Relaxed point defects in SnGe7 (P63mc)

Each is one defect in a periodic cell, named by the atoms that it adds and removes. Nearby atoms may have rearranged, and its site needn't be the most stable one. Unless it was free, the lattice is the bulk crystal's, which may come from another functional.

One Sn vacancy (Ge42Sn5, charge -2), loosely relaxed in r2SCAN:
47
Lattice="8.1563 0 -6.7356 -4.0782 7.0636 -6.7356 4.0782 7.0636 6.7356" pbc="T T T"
Ge 2.086 5.904 -10.116
Ge 6.121 5.905 -10.011
Ge 2.219 5.901 -7.642
Ge 4.118 9.301 -7.612
Ge 6.569 5.721 -7.497
Ge 6.118 8.096 -6.758
Ge 6.265 1.299 -6.747
Ge 4.245 4.761 -6.731
Ge 2.072 8.203 -6.726
Ge 8.152 11.811 -6.727
Ge 8.142 4.669 -4.533
Ge 6.227 1.147 -4.267
Ge 6.041 8.141 -4.272
Ge -2.152 8.164 -4.268
Ge -0.041 4.684 -4.187
Ge 4.088 4.816 -4.241
Ge 2.093 8.167 -4.24
Ge 8.193 11.864 -4.24
Ge 4.071 11.769 -4.094
Sn 4.077 2.338 -3.361
Ge 8.173 2.393 -3.36
Ge 6.173 5.837 -3.373
Ge 10.132 5.851 -3.38
Ge 4.084 9.351 -3.382
Sn 8.151 9.391 -3.353
Ge -0.004 2.352 -3.261
Ge 2.011 5.848 -3.346
Sn -0.038 9.405 -3.344
Ge 5.958 5.922 -0.9
Ge 10.297 6.029 -0.9
Ge 4.029 9.252 -0.913
Ge 1.94 13.056 -0.906
Ge 1.7 5.681 -0.844
Ge 4.068 2.323 -0.706
Ge 0.091 2.885 -0.731
Ge -0.024 9.416 -0.693
Ge 8.183 9.433 -0.709
Sn 4.079 11.747 -0.071
Ge 1.915 1.251 -0.022
Ge 3.921 4.717 0.001
Sn 8.139 4.731 -0.003
Ge 1.987 8.085 0.008
Ge 6.071 8.211 0.001
Ge 4.035 4.8 2.479
Ge 2.137 8.17 2.501
Ge 5.992 8.224 2.473
Ge 6.066 5.915 3.349

One Sn vacancy (Ge42Sn5, charge -4), loosely relaxed in r2SCAN:
47
Lattice="8.1563 0 -6.7356 -4.0782 7.0636 -6.7356 4.0782 7.0636 6.7356" pbc="T T T"
Ge 2.076 5.898 -10.11
Ge 6.121 5.89 -10.021
Ge 2.197 5.919 -7.631
Ge 4.124 9.296 -7.619
Ge 6.563 5.668 -7.49
Ge 6.288 1.287 -6.771
Ge 4.264 4.796 -6.755
Ge 6.147 8.083 -6.775
Ge 2.076 8.217 -6.742
Ge 8.153 4.678 -4.524
Ge 6.219 1.141 -4.268
Ge 4.069 4.826 -4.252
Ge -2.135 8.169 -4.26
Ge 6.045 8.153 -4.274
Ge -0.004 4.701 -4.166
Ge 2.101 8.142 -4.25
Ge 8.189 11.865 -4.245
Ge 4.078 11.769 -4.089
Sn 4.076 2.35 -3.359
Ge 8.163 2.379 -3.381
Ge 6.149 5.832 -3.386
Ge 10.141 5.853 -3.414
Ge 4.071 9.344 -3.382
Sn -0.016 9.409 -3.356
Sn 8.152 9.392 -3.351
Ge -0.015 2.353 -3.26
Ge 2.018 5.85 -3.273
Ge 5.976 5.892 -0.887
Ge 10.297 5.999 -0.914
Ge 4.016 9.285 -0.893
Ge 1.939 13.059 -0.893
Ge 4.051 2.351 -0.697
Ge 0.022 2.889 -0.711
Ge 1.537 5.597 -0.723
Ge 0.002 9.401 -0.697
Ge 8.173 9.431 -0.69
Sn 4.089 11.782 -0.051
Ge 1.908 1.275 -0.023
Sn 8.178 4.721 -0.001
Ge 3.917 4.765 -0.041
Ge 2.025 8.068 -0.035
Ge 6.084 8.218 -0.015
Ge 0 11.812 -0.009
Ge 4.062 4.802 2.458
Ge 2.151 8.196 2.479
Ge 6.005 8.227 2.48
Ge 6.069 5.91 3.352

One Sn vacancy (Ge42Sn5, charge -3, atomic moments summing to 0.6 μB), loosely relaxed in r2SCAN:
47
Lattice="8.1563 0 -6.7356 -4.0782 7.0636 -6.7356 4.0782 7.0636 6.7356" pbc="T T T"
Ge 2.083 5.899 -10.111
Ge 6.122 5.89 -10.013
Ge 2.215 5.911 -7.636
Ge 4.122 9.299 -7.613
Ge 6.581 5.678 -7.484
Ge 6.276 1.297 -6.758
Ge 6.135 8.082 -6.764
Ge 4.259 4.776 -6.741
Ge 2.073 8.212 -6.735
Ge 8.145 4.668 -4.537
Ge 6.218 1.14 -4.265
Ge 6.04 8.148 -4.271
Ge -2.142 8.163 -4.26
Ge -0.021 4.694 -4.182
Ge 4.078 4.815 -4.243
Ge 2.094 8.158 -4.245
Ge 8.191 11.861 -4.243
Ge 4.077 11.77 -4.086
Sn 4.073 2.337 -3.362
Ge 8.165 2.38 -3.371
Ge 6.161 5.833 -3.382
Ge 10.138 5.853 -3.406
Ge 4.074 9.349 -3.383
Sn -0.027 9.409 -3.355
Sn 8.147 9.392 -3.353
Ge -0.009 2.359 -3.255
Ge 2.014 5.852 -3.314
Ge 5.971 5.905 -0.894
Ge 10.293 6.015 -0.91
Ge 4.02 9.27 -0.907
Ge 1.94 13.059 -0.9
Ge 1.632 5.646 -0.791
Ge 4.056 2.333 -0.705
Ge 0.049 2.913 -0.707
Ge -0.014 9.409 -0.699
Ge 8.175 9.43 -0.7
Sn 4.088 11.767 -0.064
Ge 1.903 1.267 -0.021
Ge 3.923 4.737 -0.024
Sn 8.161 4.726 0.009
Ge 2.005 8.083 -0.013
Ge 6.071 8.215 -0.006
Ge -0.001 11.812 -0.003
Ge 4.052 4.801 2.464
Ge 2.143 8.19 2.492
Ge 5.995 8.224 2.478
Ge 6.069 5.911 3.35

One Ge vacancy (Ge41Sn6, charge -2), loosely relaxed in r2SCAN:
47
Lattice="8.1563 0 -6.7356 -4.0782 7.0636 -6.7356 4.0782 7.0636 6.7356" pbc="T T T"
Ge 2.057 5.903 -10.117
Ge 4.191 9.368 -10.11
Ge 6.029 5.921 -7.618
Ge 2.114 6.02 -7.641
Ge 4.003 9.273 -7.626
Ge 6.085 8.237 -6.758
Sn 0.035 4.715 -6.727
Ge 4.045 4.759 -6.734
Ge -2.01 8.23 -6.744
Sn 4.072 11.742 -6.744
Ge 2.086 8.191 -6.382
Ge 6.22 1.141 -4.292
Ge -1.908 8.197 -4.258
Ge 5.812 8.242 -4.267
Ge 8.144 11.88 -4.276
Ge 3.947 4.898 -4.243
Ge 0.074 4.745 -4.065
Ge 8.131 4.717 -4.079
Ge 4.028 11.782 -4.101
Sn 0.642 9.114 -3.503
Sn 4.077 2.398 -3.393
Ge -2.033 5.888 -3.372
Ge 6.035 5.923 -3.385
Ge 2.005 6.311 -3.438
Ge 3.699 9.384 -3.367
Sn 8.051 9.422 -3.357
Ge -0.013 2.354 -3.35
Ge 0.025 2.268 -0.871
Ge 2.135 5.93 -0.926
Ge 6.013 5.911 -0.892
Ge 10.279 5.9 -0.886
Ge 4.029 9.321 -0.879
Ge 1.966 12.994 -0.893
Ge 4.157 2.321 -0.75
Ge 0.039 9.386 -0.827
Ge 8.137 9.422 -0.723
Sn 0.024 4.726 0.019
Ge 4.065 4.705 0.019
Ge 6.074 8.213 -0.014
Ge 10.234 8.213 -0.025
Ge 0.021 11.764 -0.02
Ge 2.058 8.19 0.088
Ge 4.096 4.622 2.521
Ge 6.009 8.208 2.467
Ge 2.076 8.183 2.551
Ge 6.045 5.918 3.345
Ge 2.095 5.837 3.378

One Ge vacancy (Ge41Sn6, charge -4), loosely relaxed in r2SCAN:
47
Lattice="8.1563 0 -6.7356 -4.0782 7.0636 -6.7356 4.0782 7.0636 6.7356" pbc="T T T"
Ge 4.113 9.375 -10.102
Ge 6.029 5.942 -7.637
Ge 2.098 6.032 -7.641
Ge 4 9.277 -7.599
Sn 0.043 4.7 -6.718
Ge 4.049 4.781 -6.738
Ge -2.024 8.239 -6.723
Ge 6.111 8.255 -6.742
Sn 4.071 11.748 -6.702
Ge 2.06 8.219 -6.392
Ge 6.201 1.14 -4.272
Ge 3.97 4.905 -4.235
Ge 5.926 8.235 -4.236
Ge -1.958 8.291 -4.215
Ge 8.151 11.869 -4.246
Ge 8.134 4.705 -4.083
Ge 0.118 4.813 -4.055
Ge 4.03 11.648 -4.044
Sn 0.533 9.102 -3.54
Ge 3.634 9.108 -3.467
Ge 0.022 2.365 -3.37
Sn 4.064 2.405 -3.39
Ge -2.049 5.93 -3.406
Ge 6.056 5.914 -3.394
Ge 2.059 6.384 -3.447
Sn 8.11 9.388 -3.369
Ge 6.086 12.943 -3.39
Ge 0.025 2.268 -0.888
Ge 6.024 5.92 -0.89
Ge 10.266 5.91 -0.879
Ge 2.143 5.956 -0.933
Ge 4.048 9.319 -0.939
Ge 1.966 12.991 -0.88
Ge 0.022 9.394 -0.838
Ge 4.141 2.327 -0.746
Ge 8.133 9.434 -0.723
Sn 0.027 4.735 0
Ge 4.064 4.726 0.025
Ge 6.069 8.23 0.001
Ge 10.234 8.226 -0.019
Ge 0.013 11.769 -0.004
Ge 2.075 8.229 0.064
Ge 4.082 4.628 2.533
Ge 2.136 8.183 2.532
Ge 6.03 8.183 2.484
Ge 2.082 5.846 3.371
Ge 6.056 5.866 3.355

One Ge vacancy (Ge41Sn6, charge -3, atomic moments summing to 0.6 μB), loosely relaxed in r2SCAN:
47
Lattice="8.1563 0 -6.7356 -4.0782 7.0636 -6.7356 4.0782 7.0636 6.7356" pbc="T T T"
Ge 2.038 5.9 -10.121
Ge 4.155 9.374 -10.108
Ge 6.026 5.929 -7.629
Ge 2.104 6.028 -7.639
Ge 3.999 9.277 -7.614
Ge 6.097 8.246 -6.756
Sn 0.037 4.708 -6.724
Ge 4.044 4.769 -6.736
Ge -2.018 8.234 -6.733
Sn 4.07 11.746 -6.722
Ge 2.071 8.208 -6.39
Ge 6.215 1.146 -4.283
Ge 5.871 8.237 -4.258
Ge 8.144 11.873 -4.265
Ge 3.958 4.898 -4.239
Ge -1.925 8.245 -4.235
Ge 8.132 4.714 -4.079
Ge 0.086 4.775 -4.062
Ge 4.036 11.731 -4.07
Sn 0.616 9.096 -3.533
Ge 0 2.363 -3.359
Sn 4.07 2.399 -3.391
Ge -2.047 5.908 -3.39
Ge 6.041 5.918 -3.389
Ge 2.02 6.323 -3.436
Ge 3.69 9.281 -3.405
Sn 8.075 9.406 -3.365
Ge 0.023 2.268 -0.878
Ge 2.137 5.935 -0.925
Ge 6.016 5.915 -0.89
Ge 10.27 5.902 -0.884
Ge 4.043 9.318 -0.9
Ge 1.964 12.993 -0.885
Ge 0.033 9.387 -0.839
Ge 4.147 2.324 -0.749
Ge 8.137 9.427 -0.724
Sn 0.021 4.729 0.012
Ge 4.065 4.714 0.026
Ge 6.076 8.218 -0.004
Ge 10.235 8.217 -0.023
Ge 0.016 11.764 -0.017
Ge 2.066 8.205 0.074
Ge 4.088 4.62 2.531
Ge 2.103 8.188 2.541
Ge 6.018 8.196 2.478
Ge 2.088 5.844 3.372
Ge 6.048 5.893 3.352

One interstitial Sn atom (Ge42Sn7, charge +2), loosely relaxed in r2SCAN:
49
Lattice="8.1563 0 -6.7356 -4.0782 7.0636 -6.7356 4.0782 7.0636 6.7356" pbc="T T T"
Ge 2.101 5.834 -10.064
Ge 4.142 9.269 -10.044
Ge 2.112 5.979 -7.606
Ge 6.065 5.985 -7.626
Ge 4.112 9.336 -7.569
Ge 4.091 4.773 -6.759
Ge 6.198 1.165 -6.712
Sn 0.052 4.729 -6.687
Ge -2.014 8.232 -6.728
Ge 2.099 8.257 -6.713
Ge 6.14 8.259 -6.704
Sn 4.143 11.8 -6.727
Ge 6.135 3.651 -5.166
Ge -2.053 8.165 -4.266
Ge 6.219 1.07 -4.213
Ge 3.97 4.875 -4.225
Ge 2.128 8.278 -4.245
Ge 6.048 8.257 -4.247
Ge 8.199 11.856 -4.22
Ge 0.046 4.745 -4.056
Ge 4.135 11.796 -4.087
Sn 8.37 4.81 -3.988
Ge 0.066 2.376 -3.351
Ge -2.035 5.896 -3.361
Ge 4.096 9.425 -3.351
Sn 4.051 2.344 -3.316
Ge 2.004 6.023 -3.322
Ge 6.015 5.993 -3.318
Sn -0.007 9.446 -3.322
Sn 8.179 9.412 -3.325
Ge 2.095 12.965 -3.339
Ge 0.055 2.266 -0.886
Ge 2.233 6.011 -0.873
Ge 4.111 9.367 -0.881
Ge 2.013 13.001 -0.864
Ge 6.077 5.943 -0.846
Ge 10.368 5.931 -0.819
Ge 4.109 2.38 -0.683
Ge 0.028 9.435 -0.694
Ge 8.167 9.408 -0.698
Sn 0.1 4.764 -0.125
Ge 4.138 4.759 0.031
Ge 6.104 8.245 0.012
Ge 2.118 8.283 0.021
Ge 0.082 11.807 0.049
Ge 4.19 4.815 2.497
Ge 6.044 8.178 2.477
Ge 2.189 8.316 2.486
Ge 2.366 6.099 3.477

One interstitial Sn atom (Ge42Sn7, charge -2), loosely relaxed in r2SCAN:
49
Lattice="8.1563 0 -6.7356 -4.0782 7.0636 -6.7356 4.0782 7.0636 6.7356" pbc="T T T"
Ge 2.081 5.881 -10.068
Ge 6.097 5.869 -10.085
Ge 4.151 9.404 -10.033
Ge 5.964 5.911 -7.602
Ge 2.197 5.981 -7.603
Ge 4.24 9.322 -7.571
Ge 4.035 4.576 -6.805
Ge -1.893 8.158 -6.753
Ge 8.03 11.624 -6.781
Sn 0.091 4.722 -6.743
Ge 2.208 8.235 -6.725
Ge 6.242 8.172 -6.745
Sn 4.063 11.742 -6.692
Sn 7.421 0.15 -6.293
Ge 5.939 2.676 -6.282
Ge 4.069 4.848 -4.341
Ge 6.096 8.149 -4.269
Ge -2.099 8.161 -4.268
Ge 2.156 8.193 -4.251
Ge 8.194 11.837 -4.277
Ge 6.199 1.229 -4.106
Ge 0.025 4.702 -4.094
Ge 8.153 4.703 -4.105
Ge 4.088 11.766 -4.056
Ge 2.08 5.886 -3.363
Ge 4.132 9.349 -3.375
Sn 8.177 9.399 -3.369
Sn 4.007 2.442 -3.314
Ge 6.064 5.853 -3.336
Sn 0.017 9.371 -3.328
Ge 2.009 12.932 -3.304
Ge 9.565 6.481 -1.117
Ge 0.214 2.341 -0.931
Ge 2.159 5.91 -0.895
Ge 8.315 8.595 -0.908
Ge 4.186 9.32 -0.894
Ge 5.925 5.769 -0.832
Ge 1.943 12.86 -0.815
Ge 4.207 2.314 -0.696
Ge 0.172 9.295 -0.709
Sn 0.008 4.79 -0.005
Ge 6.098 8.064 -0.003
Ge 2.221 8.175 -0.029
Ge 4.005 4.641 0.071
Ge 2.134 8.184 2.412
Ge 6.07 8.148 2.48
Ge 4.072 4.774 2.554
Ge 2.018 5.914 3.335
Ge 4.098 9.35 3.331

One interstitial Sn atom (Ge42Sn7, charge -4), loosely relaxed in r2SCAN:
49
Lattice="8.1563 0 -6.7356 -4.0782 7.0636 -6.7356 4.0782 7.0636 6.7356" pbc="T T T"
Ge 3.927 9.304 -10.134
Ge 1.981 5.861 -9.988
Ge 6.077 5.975 -10.017
Ge 6.561 9.768 -7.799
Ge 3.723 9.199 -7.657
Ge 2.189 5.8 -7.517
Sn 7.64 4.729 -6.741
Ge 1.796 8.102 -6.658
Ge 4.411 4.848 -6.636
Sn 5.351 7.456 -6.567
Sn 4.035 11.585 -6.619
Ge -2.297 8.141 -4.435
Ge 6.063 1.047 -4.294
Ge 3.975 4.775 -4.168
Ge 1.982 8.124 -4.153
Ge -0.11 4.684 -4.119
Ge 8.002 4.658 -4.068
Ge 5.939 8.119 -4.079
Ge 8.13 11.881 -4.09
Ge 4.015 11.657 -3.973
Sn -0.237 9.375 -3.406
Sn 3.977 2.315 -3.312
Ge 1.928 5.814 -3.258
Ge 10.111 5.79 -3.304
Ge 1.934 12.907 -3.32
Ge 5.981 5.826 -3.177
Ge 3.966 9.283 -3.199
Sn 8.066 9.391 -3.247
Ge -0.778 7.129 -1.453
Ge -0.238 2.254 -0.88
Ge 0.954 9.901 -0.916
Ge 2.018 13.142 -0.868
Ge 10.29 5.625 -0.839
Ge 1.899 5.715 -0.78
Ge 3.94 2.37 -0.673
Ge 6.025 5.866 -0.729
Ge 4.085 9.184 -0.749
Ge 8.143 9.411 -0.592
Ge 1.843 1.305 -0.102
Ge 10.095 8.007 -0.052
Ge 4.009 4.728 0.032
Sn 4.07 11.704 -0.006
Ge 2.08 8.024 0.115
Ge 6.133 8.163 0.072
Ge 0.198 11.931 0.198
Ge 3.993 4.776 2.484
Ge 5.937 8.156 2.537
Ge 2.004 8.113 2.58
Ge 3.946 9.353 3.389

One interstitial Sn atom (Ge42Sn7, charge -3, atomic moments summing to 0.5 μB), loosely relaxed in r2SCAN:
49
Lattice="8.1563 0 -6.7356 -4.0782 7.0636 -6.7356 4.0782 7.0636 6.7356" pbc="T T T"
Ge 2.078 5.906 -10.061
Ge 6.103 5.893 -10.064
Ge 4.122 9.366 -10.071
Ge 2.213 5.913 -7.595
Ge 6.029 5.994 -7.581
Ge 4.248 9.288 -7.61
Ge -1.862 8.182 -6.788
Sn 0.103 4.701 -6.716
Ge 4.136 4.675 -6.738
Ge 2.241 8.179 -6.728
Ge 6.279 8.251 -6.739
Sn 4.02 11.692 -6.691
Ge 8.1 11.672 -6.748
Ge 5.793 2.751 -6.415
Sn 7.392 0.156 -6.318
Ge 4.083 4.882 -4.291
Ge -2.101 8.159 -4.299
Ge 2.138 8.189 -4.255
Ge 6.091 8.171 -4.277
Ge 8.2 11.858 -4.252
Ge 6.16 1.231 -4.204
Ge 0.018 4.698 -4.079
Ge 8.139 4.678 -4.108
Ge 4.105 11.748 -4.051
Ge 10.16 5.907 -3.419
Ge 4.115 9.34 -3.364
Sn 8.166 9.409 -3.361
Sn 4.028 2.451 -3.306
Ge 2.068 5.893 -3.345
Ge 6.078 5.883 -3.312
Sn 0.004 9.383 -3.338
Ge 2.032 12.936 -3.29
Ge 9.561 6.404 -1.115
Ge 0.156 2.301 -0.93
Ge 2.151 5.898 -0.881
Ge 8.28 8.479 -0.95
Ge 4.188 9.303 -0.886
Ge 5.894 5.759 -0.816
Ge 1.99 12.875 -0.803
Ge 4.259 2.288 -0.687
Ge 0.208 9.346 -0.72
Sn 0.007 4.756 -0.012
Ge 6.075 8.04 0.017
Ge 2.219 8.167 -0.027
Ge 3.988 4.609 0.081
Ge 2.122 8.19 2.412
Ge 6.064 8.166 2.503
Ge 4.078 4.791 2.56
Ge 4.079 9.359 3.344

One interstitial Ge atom (Ge43Sn6, charge -2), loosely relaxed in r2SCAN:
49
Lattice="8.1563 0 -6.7356 -4.0782 7.0636 -6.7356 4.0782 7.0636 6.7356" pbc="T T T"
Ge 6.08 5.889 -10.09
Ge 4.119 9.34 -10.094
Ge 2.134 5.864 -7.629
Ge 5.979 5.852 -7.64
Ge 4.011 9.347 -7.621
Ge 4.073 4.548 -6.792
Ge 1.947 8.214 -6.772
Sn -0.009 4.715 -6.71
Sn 8.115 4.713 -6.701
Ge 4.794 7.373 -6.175
Ge 6.201 9.778 -6.242
Ge 4.036 4.78 -4.33
Ge 2.121 8.13 -4.314
Ge -2.092 8.184 -4.258
Ge 8.172 11.852 -4.286
Ge 6.202 1.1 -4.233
Ge 6.051 8.233 -4.172
Ge -0.043 4.653 -4.086
Ge 8.101 4.663 -4.056
Ge 4.051 11.726 -4.095
Sn 4.078 2.346 -3.371
Ge 2.019 5.842 -3.385
Sn 0.03 9.398 -3.378
Ge 6.122 12.91 -3.382
Ge 6.02 5.876 -3.346
Ge 10.172 5.851 -3.346
Ge 4.036 9.333 -3.319
Sn 8.221 9.411 -3.325
Ge -0.095 2.287 -0.905
Ge 2.067 5.937 -0.885
Ge 5.916 5.895 -0.884
Ge 10.286 5.876 -0.862
Ge 4.028 9.331 -0.858
Ge 2.068 13.16 -0.914
Ge 0.129 9.532 -0.761
Ge 3.961 2.388 -0.726
Ge 8.102 9.26 -0.707
Ge 0.187 11.901 -0.054
Ge 1.944 1.276 0.013
Ge 3.984 4.732 0.042
Sn 8.079 4.758 0.015
Ge 2.061 8.221 0.028
Ge 6.019 8.163 -0.019
Ge 10.194 8.178 0.01
Ge 4.046 4.792 2.502
Ge 2.133 8.146 2.495
Ge 6.06 8.157 2.453
Ge 6.087 5.896 3.366
Ge 4.081 9.333 3.369

One interstitial Ge atom (Ge43Sn6, charge +1, atomic moments summing to 0.5 μB), relaxed in r2SCAN:
49
Lattice="8.1563 0 -6.7356 -4.0782 7.0636 -6.7356 4.0782 7.0636 6.7356" pbc="T T T"
Ge 2.15 5.911 -10.087
Ge 6.104 5.871 -10.103
Ge 4.096 9.38 -10.106
Ge 2.194 5.863 -7.635
Ge 6.059 5.906 -7.625
Ge 4.105 9.309 -7.626
Ge 2.082 8.153 -6.752
Ge 6.171 1.181 -6.722
Sn 0.062 4.701 -6.735
Ge 4.127 4.705 -6.71
Ge -2.071 8.204 -6.746
Ge 6.118 8.199 -6.741
Ge 2.056 10.557 -5.337
Ge -2.132 8.151 -4.275
Ge 6.074 8.163 -4.275
Ge 8.2 11.844 -4.272
Ge 6.235 1.136 -4.25
Ge 4.104 4.766 -4.236
Ge 2.141 8.102 -4.226
Ge 0.011 4.689 -4.098
Ge 8.164 4.707 -4.082
Ge 4.142 11.793 -4.09
Sn 4.09 2.31 -3.355
Ge 6.101 5.888 -3.362
Ge 10.175 5.945 -3.368
Ge 4.128 9.357 -3.367
Sn 8.157 9.406 -3.355
Ge 2.074 5.799 -3.348
Sn -0.034 9.372 -3.349
Ge 0.008 2.27 -0.893
Ge 6.067 5.932 -0.885
Ge 2.105 5.959 -0.893
Ge 10.385 5.979 -0.913
Ge 4.092 9.316 -0.883
Ge 2.007 12.967 -0.885
Ge 4.064 2.318 -0.719
Ge 0.008 9.411 -0.715
Ge 8.163 9.399 -0.718
Sn 0.034 4.709 0.017
Ge 4.067 4.736 -0.022
Sn 8.282 4.751 -0.048
Ge 2.078 8.232 -0.009
Ge 6.109 8.223 0.005
Ge 0.058 11.793 -0.005
Ge 4.022 4.829 2.491
Ge 2.123 8.211 2.462
Ge 6.041 8.209 2.47
Ge 6.099 5.92 3.369
Ge 4.086 9.374 3.366

One interstitial Ge atom (Ge43Sn6, charge -1, atomic moments summing to 0.5 μB), loosely relaxed in r2SCAN:
49
Lattice="8.1563 0 -6.7356 -4.0782 7.0636 -6.7356 4.0782 7.0636 6.7356" pbc="T T T"
Ge 6.069 5.885 -10.09
Ge 4.087 9.317 -10.104
Ge 5.991 5.83 -7.636
Ge 2.115 5.876 -7.63
Ge 3.969 9.329 -7.625
Ge 4.057 4.567 -6.788
Ge 1.928 8.211 -6.755
Sn -0.019 4.725 -6.715
Sn 8.133 4.702 -6.699
Ge 4.824 7.398 -6.209
Ge 6.231 9.732 -6.239
Ge 4.051 4.782 -4.311
Ge 2.094 8.145 -4.29
Ge -2.104 8.174 -4.253
Ge 8.171 11.853 -4.292
Ge 6.18 1.096 -4.241
Ge -0.034 4.682 -4.082
Ge 8.128 4.655 -4.058
Ge 6.019 8.217 -4.149
Ge 4.06 11.746 -4.085
Sn 4.058 2.344 -3.364
Ge 2.033 5.853 -3.374
Ge 10.189 5.859 -3.353
Sn 0.003 9.408 -3.367
Ge 6.134 12.913 -3.378
Ge 6.054 5.848 -3.346
Ge 4.01 9.362 -3.321
Sn 8.194 9.411 -3.344
Ge -0.079 2.272 -0.886
Ge 2.077 5.93 -0.884
Ge 5.966 5.898 -0.882
Ge 10.29 5.897 -0.873
Ge 4.036 9.338 -0.86
Ge 2.026 13.126 -0.918
Ge 0.142 9.521 -0.752
Ge 3.968 2.384 -0.728
Ge 8.1 9.281 -0.72
Ge 1.965 1.244 0.009
Ge 4.03 4.742 0.016
Sn 8.125 4.735 0.025
Ge 2.08 8.216 0.019
Ge 6.03 8.172 -0.02
Ge 10.187 8.188 0.01
Ge 0.154 11.891 -0.047
Ge 4.06 4.795 2.492
Ge 2.12 8.151 2.484
Ge 6.031 8.183 2.455
Ge 6.081 5.91 3.353
Ge 4.061 9.35 3.371

One interstitial Ge atom (Ge85Sn12, charge +2), loosely relaxed in r2SCAN:
97
Lattice="0 0 13.4711 12.2345 7.0636 0 0 14.1272 0" pbc="T T T"
Ge 10.222 8.25 0.004
Ge 0.021 11.794 0.004
Sn 4.08 11.764 0.007
Sn 12.229 11.778 0.007
Ge 6.08 17.623 1.418
Ge 1.923 1.112 2.46
Ge 4.005 4.845 2.516
Ge 2.113 8.218 2.468
Ge 6.034 8.215 2.466
Ge 10.28 8.215 2.475
Ge 0.019 11.861 2.475
Ge 8.174 11.853 2.468
Ge 6.187 15.169 2.519
Ge 10.13 15.247 2.466
Ge 4.066 11.751 2.639
Ge 12.211 11.771 2.639
Ge 8.224 4.752 2.658
Ge 0.007 2.335 3.378
Sn 4.019 2.322 3.42
Ge 6.103 5.936 3.387
Ge 1.992 5.955 3.412
Sn -0.001 9.422 3.392
Ge 4.077 9.379 3.38
Sn 8.159 9.416 3.39
Ge 6.154 12.868 3.412
Ge 2.029 12.963 3.376
Ge 10.167 12.965 3.38
Ge 8.189 16.439 3.386
Ge 10.309 20.078 3.398
Ge 1.97 12.996 5.848
Ge 0.005 2.27 5.85
Ge 2.115 5.946 5.88
Ge 6.049 5.929 5.868
Ge 10.295 5.945 5.871
Ge 4.082 9.33 5.851
Ge 6.206 12.988 5.88
Ge 10.123 12.997 5.85
Ge 8.159 16.401 5.869
Ge 0.003 9.421 6.023
Ge 8.159 9.422 6.022
Ge 4.079 2.358 6.057
Ge 1.99 1.15 6.742
Ge 4.071 4.747 6.74
Sn 8.167 4.717 6.746
Ge 2.061 8.24 6.743
Ge 6.079 8.226 6.734
Ge 10.217 8.237 6.737
Ge 0.005 11.8 6.737
Sn 4.072 11.768 6.747
Ge 8.165 11.799 6.743
Sn 12.227 11.771 6.748
Ge 6.141 15.286 6.739
Ge 10.161 15.281 6.734
Ge 1.95 1.128 9.22
Ge 4.08 4.807 9.219
Ge 2.115 8.212 9.214
Ge 6.037 8.198 9.212
Ge 10.276 8.211 9.21
Ge 0.012 11.864 9.21
Ge 8.167 11.859 9.214
Ge 6.198 15.261 9.218
Ge 10.116 15.259 9.214
Ge -0.001 4.713 9.379
Ge 8.167 4.715 9.383
Ge 4.08 11.772 9.379
Ge 0.006 2.332 10.098
Sn 4.08 2.357 10.089
Ge 2.072 5.917 10.08
Ge 6.104 5.904 10.087
Ge 10.247 5.917 10.076
Sn -0.001 9.423 10.105
Ge 4.085 9.39 10.096
Sn 8.159 9.416 10.105
Ge 2.026 12.964 10.097
Ge 6.159 12.963 10.079
Ge 10.178 12.967 10.096
Ge 8.164 16.457 10.089
Ge 10.375 20.116 12.547
Ge 0.005 2.279 12.571
Ge 2.077 5.98 12.554
Ge 6.056 5.953 12.568
Ge 4.087 9.33 12.57
Ge 6.218 12.931 12.552
Ge 1.979 12.99 12.57
Ge 10.128 13 12.568
Ge 8.18 16.393 12.571
Ge 4.047 2.338 12.733
Ge 0.003 9.424 12.739
Ge 8.163 9.417 12.739
Ge 4.03 4.767 13.438
Sn 8.25 4.767 13.409
Ge 6.133 15.233 13.436
Ge 1.978 1.142 13.464
Ge 6.082 8.235 13.468
Ge 2.062 8.25 13.469
Ge 8.177 11.793 13.468
Ge 10.171 15.279 13.468
